Relaxed crystal structures

BaZnSnSe4 (P4mm), relaxed in r2SCAN:
{"group": "P4mm", "cell": {"a": 4.41, "c": 9.921}, "sites": [["Ba", "1a", 0, 0, 0], ["Zn", "1a", 0, 0, 0.4054], ["Sn", "1b", 0.5, 0.5, 0.6454], ["Se", "1a", 0, 0, 0.6434], ["Se", "1b", 0.5, 0.5, 0.9097], ["Se", "2c", 0.5, 0, 0.2728]]}

BaZnSnSe4 (Fdd2), relaxed in r2SCAN:
{"group": "Fdd2", "cell": {"a": 23.025, "b": 22.448, "c": 13.282}, "sites": [["Ba", "8a", 0, 0, 0.0019], ["Ba", "8a", 0, 0, 0.5], ["Ba", "16b", 0.2517, 0.0003, 0.0007], ["Sn", "16b", 0.1245, 0.1141, 0.2497], ["Sn", "16b", 0.1251, 0.0699, 0.709], ["Zn", "16b", 0.1256, 0.1384, 0.003], ["Zn", "16b", 0.1245, 0.1779, 0.5396], ["Se", "16b", 0.0423, 0.1265, 0.1223], ["Se", "16b", 0.208, 0.1258, 0.125], ["Se", "16b", 0.0417, 0.1251, 0.6245], ["Se", "16b", 0.2077, 0.1253, 0.6221], ["Se", "16b", 0.124, 0.206, 0.3637], ["Se", "16b", 0.124, 0.0283, 0.372], ["Se", "16b", 0.1261, 0.0472, 0.8947], ["Se", "16b", 0.1259, 0.2167, 0.8778]]}

BaZnSnSe4 (Ama2), relaxed in r2SCAN:
{"group": "Ama2", "cell": {"a": 11.424, "b": 11.334, "c": 6.663}, "sites": [["Ba", "4a", 0, 0, 0], ["Sn", "4b", 0.25, 0.2798, 0.0006], ["Zn", "4b", 0.25, 0.1505, 0.5709], ["Se", "8c", 0.0839, 0.2505, 0.7485], ["Se", "4b", 0.25, 0.0951, 0.2229], ["Se", "4b", 0.25, 0.4502, 0.2397]]}

BaZnSnSe4 (Pnnm), relaxed in r2SCAN:
{"group": "Pnnm", "cell": {"a": 6.52, "b": 11.424, "c": 11.527}, "sites": [["Ba", "4e", 0, 0, 0.2473], ["Sn", "4g", 0.0024, 0.2642, 0], ["Zn", "4g", 0.5045, 0.2417, 0], ["Se", "8h", 0.7482, 0.2493, 0.1668], ["Se", "4g", 0.2436, 0.0871, 0], ["Se", "4g", 0.2752, 0.4216, 0]]}

BaZnSnSe4 (Cc), relaxed in r2SCAN:
{"group": "Cc", "cell": {"a": 6.84, "b": 11.372, "c": 11.158, "beta": 90.32}, "sites": [["Ba", "4a", 0.98, -0.0016, 0], ["Sn", "4a", 0.5623, 0.1465, 0.2584], ["Zn", "4a", 0.053, 0.2868, 0.1465], ["Se", "4a", 0.7186, 0.2512, 0.0819], ["Se", "4a", 0.7121, 0.243, 0.4425], ["Se", "4a", 0.1974, 0.1097, 0.246], ["Se", "4a", 0.2203, 0.4427, 0.2537]]}

BaZnSnSe4 (I-4), relaxed in r2SCAN:
{"group": "I-4", "cell": {"a": 7.143, "c": 8.635}, "sites": [["Ba", "2a", 0, 0, 0], ["Sn", "2b", 0, 0, 0.5], ["Zn", "2c", 0, 0.5, 0.25], ["Se", "8g", 0.186, 0.2228, 0.3305]]}

BaZnSnSe4 (I222), relaxed in r2SCAN:
{"group": "I222", "cell": {"a": 8.051, "b": 8.186, "c": 6.471}, "sites": [["Ba", "2a", 0, 0, 0], ["Sn", "2d", 0, 0.5, 0], ["Zn", "2b", 0.5, 0, 0], ["Se", "8k", 0.1642, 0.3285, 0.256]]}

BaZnSnSe4 (P4/nbm), relaxed in r2SCAN:
{"group": "P4/nbm", "origin": 1, "cell": {"a": 8.081, "c": 6.503}, "sites": [["Ba", "2a", 0, 0, 0], ["Zn", "2c", 0, 0.5, 0], ["Sn", "2d", 0, 0.5, 0.5], ["Se", "8m", 0.1682, 0.6682, 0.2431]]}

BaZnSnSe4 (P31), relaxed in r2SCAN:
{"group": "P3_1", "cell": {"a": 6.612, "c": 17.108}, "sites": [["Ba", "3a", 0.0028, -0.0009, 0.1667], ["Sn", "3a", 0.2735, 0.5623, 0.0014], ["Zn", "3a", 0.7154, 0.2919, -0.0014], ["Se", "3a", 0.9857, 0.4949, 0.111], ["Se", "3a", 0.993, 0.4947, 0.8884], ["Se", "3a", 0.3138, 0.1953, -0.0016], ["Se", "3a", 0.6854, 0.8961, 0.0016]]}

BaZnSnSe4 (Ama2), relaxed in r2SCAN:
{"group": "Ama2", "cell": {"a": 11.495, "b": 13.293, "c": 22.451}, "sites": [["Ba", "4a", 0, 0, 0.0014], ["Ba", "4a", 0, 0, 0.5001], ["Ba", "8c", -0.0018, 0.2511, 0.2508], ["Sn", "4b", 0.25, 0.2466, 0.1142], ["Sn", "4b", 0.25, 0.4974, 0.3643], ["Sn", "4b", 0.25, 0.707, 0.0707], ["Sn", "4b", 0.25, 0.9558, 0.3211], ["Zn", "4b", 0.25, 0.0004, 0.1395], ["Zn", "4b", 0.25, 0.2506, 0.3884], ["Zn", "4b", 0.25, 0.5373, 0.1782], ["Zn", "4b", 0.25, 0.7868, 0.429], ["Se", "8c", 0.0843, 0.1205, 0.1274], ["Se", "8c", 0.0842, 0.3714, 0.3767], ["Se", "8c", 0.0835, 0.6209, 0.1257], ["Se", "8c", 0.0837, 0.8695, 0.3764], ["Se", "4b", 0.25, 0.3613, 0.206], ["Se", "4b", 0.25, 0.611, 0.4563], ["Se", "4b", 0.25, 0.3696, 0.0289], ["Se", "4b", 0.25, 0.6195, 0.2785], ["Se", "4b", 0.25, 0.8924, 0.0482], ["Se", "4b", 0.25, 0.1414, 0.2979], ["Se", "4b", 0.25, 0.8752, 0.2177], ["Se", "4b", 0.25, 0.126, 0.4672]]}

SrZnSnSe4 (Pnnm), relaxed in r2SCAN:
{"group": "Pnnm", "cell": {"a": 6.509, "b": 11.006, "c": 11.11}, "sites": [["Sr", "4e", 0, 0, 0.2474], ["Sn", "4g", 0.0007, 0.2669, 0], ["Zn", "4g", 0.5042, 0.2365, 0], ["Se", "8h", 0.7467, 0.2482, 0.1731], ["Se", "4g", 0.2373, 0.0806, 0], ["Se", "4g", 0.2801, 0.4269, 0]]}
